Relaxed surfaces of Tb2RhIr (Fm-3m)

Miller indices refer to the conventional cell with roughly a = 6.9 Å. A slab's termination, or an adsorbate's site, needn't be the most stable one. Unless it was free, the lattice is the bulk crystal's, which may come from another functional.

A (110) slab (6 Ir, 6 Rh and 12 Tb atoms), relaxed in r2SCAN:
24
Lattice="4.8328 0 0 0 6.8346 0 0 0 27.462" pbc="T T F"
Tb 2.416 1.723 7.614
Tb 2.416 5.112 7.614
Rh 0 0 7.911
Ir 0 3.417 7.88
Ir 2.416 0 10.015
Rh 2.416 3.417 10.017
Tb 0 1.713 10.1
Tb 0 5.121 10.1
Tb 2.416 1.708 12.502
Tb 2.416 5.127 12.502
Rh 0 0 12.559
Ir 0 3.417 12.566
Ir 2.416 0 14.896
Rh 2.416 3.417 14.903
Tb 0 1.709 14.96
Tb 0 5.125 14.96
Rh 0 0 17.445
Tb 2.416 1.704 17.362
Ir 0 3.417 17.447
Tb 2.416 5.13 17.362
Ir 2.416 0 19.582
Rh 2.416 3.417 19.551
Tb 0 1.694 19.848
Tb 0 5.14 19.848

A (111) slab (8 Ir, 8 Rh and 16 Tb atoms), relaxed in r2SCAN:
32
Lattice="4.8328 0 0 0 8.3706 0 0 0 31.1638" pbc="T T F"
Rh 0 0.028 8.228
Tb 2.416 7.012 8.634
Tb 0 2.758 8.653
Ir 2.416 1.434 9.682
Ir 0 5.55 9.7
Tb 2.416 4.192 10.599
Tb 0 8.366 10.763
Rh 0 2.809 11.582
Rh 2.416 6.958 11.603
Tb 2.416 1.413 12.61
Tb 0 5.562 12.594
Ir 2.416 4.181 13.591
Ir 0 0.005 13.678
Tb 0 2.792 14.602
Tb 2.416 6.973 14.578
Rh 2.416 1.399 15.592
Rh 0 5.577 15.572
Tb 0 0.003 16.585
Tb 2.416 4.183 16.562
Ir 2.416 6.97 17.486
Ir 0 2.795 17.573
Tb 2.416 1.414 18.57
Tb 0 5.562 18.553
Rh 0 0.017 19.561
Rh 2.416 4.166 19.582
Tb 2.416 6.98 20.401
Tb 0 2.783 20.565
Ir 2.416 1.425 21.464
Ir 0 5.541 21.482
Tb 2.416 4.217 22.511
Tb 0 8.334 22.53
Rh 2.416 6.947 22.935

A (331) slab (14 Ir, 14 Rh and 28 Tb atoms), relaxed in r2SCAN:
56
Lattice="9.6656 0 0 2.4164 10.5328 0 0 0 26.3557" pbc="T T F"
Tb 4.839 8.935 8.143
Tb 9.649 8.927 8.145
Rh 2.41 10.114 8.108
Ir 2.411 7.25 8.699
Ir 7.247 7.284 8.69
Tb 4.825 5.541 8.783
Tb 9.669 5.537 8.783
Rh 2.427 3.882 9.431
Tb 4.833 2.118 9.528
Tb 9.662 2.103 9.496
Rh 7.227 3.846 9.468
Ir 2.43 0.493 10.087
Ir 7.23 0.485 10.091
Tb 7.247 9.407 10.478
Tb 2.414 9.361 10.596
Rh 4.841 7.715 10.764
Rh 9.653 7.709 10.764
Tb 2.415 6.047 11.208
Tb 7.249 6.058 11.19
Ir 4.833 4.383 11.498
Ir 9.663 4.396 11.495
Tb 2.414 2.759 11.978
Tb 7.25 2.754 11.982
Rh 4.827 1.159 12.314
Rh 9.669 1.172 12.348
Tb 4.844 10.003 12.829
Tb 9.653 10.003 12.83
Ir 7.25 8.335 13.111
Ir 2.416 8.295 13.245
Tb 4.821 6.628 13.526
Tb 9.678 6.628 13.526
Rh 2.422 4.939 14.042
Rh 7.246 4.926 14.008
Tb 4.835 3.338 14.378
Tb 9.665 3.344 14.374
Ir 2.416 1.715 14.857
Ir 7.252 1.702 14.861
Tb 4.835 0.051 15.148
Tb 9.666 0.039 15.166
Rh 4.825 8.915 15.592
Rh 9.678 8.922 15.592
Tb 7.252 7.27 15.76
Tb 2.419 7.224 15.878
Ir 4.82 5.605 16.268
Ir 9.685 5.613 16.265
Tb 2.416 3.98 16.827
Rh 4.822 2.216 16.925
Rh 9.688 2.252 16.888
Tb 7.252 3.995 16.86
Tb 2.424 0.557 17.572
Tb 7.246 0.561 17.573
Ir 2.419 9.347 17.666
Ir 7.255 9.381 17.657
Rh 7.256 6.517 18.248
Tb 4.826 7.696 18.213
Tb 9.682 7.703 18.211

A (211) slab (8 Ir, 8 Rh and 16 Tb atoms), relaxed in r2SCAN:
32
Lattice="4.8328 0 0 0 11.8379 0 0 0 25.1457" pbc="T T F"
Tb 2.416 0.833 7.748
Tb 2.416 6.851 7.761
Rh 2.416 3.699 8.025
Ir 2.416 9.745 8.021
Tb 0 3.066 8.981
Tb 0 9.002 9.006
Rh 0 0.154 9.142
Ir 0 6.053 9.124
Ir 2.416 1.93 10.43
Rh 2.416 7.832 10.439
Tb 2.416 4.913 10.514
Tb 2.416 10.821 10.562
Tb 0 1.025 11.836
Rh 0 3.927 11.838
Tb 0 6.948 11.823
Ir 0 9.859 11.89
Rh 2.416 0.019 13.308
Tb 2.416 2.921 13.31
Ir 2.416 5.925 13.256
Tb 2.416 8.836 13.323
Tb 0 4.963 14.583
Tb 0 10.871 14.632
Ir 0 2.016 14.716
Rh 0 7.952 14.706
Rh 2.416 3.792 16.004
Ir 2.416 9.73 16.022
Tb 2.416 6.782 16.14
Tb 2.416 0.88 16.165
Rh 0 0.247 17.121
Ir 0 6.039 17.125
Tb 0 3.113 17.398
Tb 0 8.933 17.384
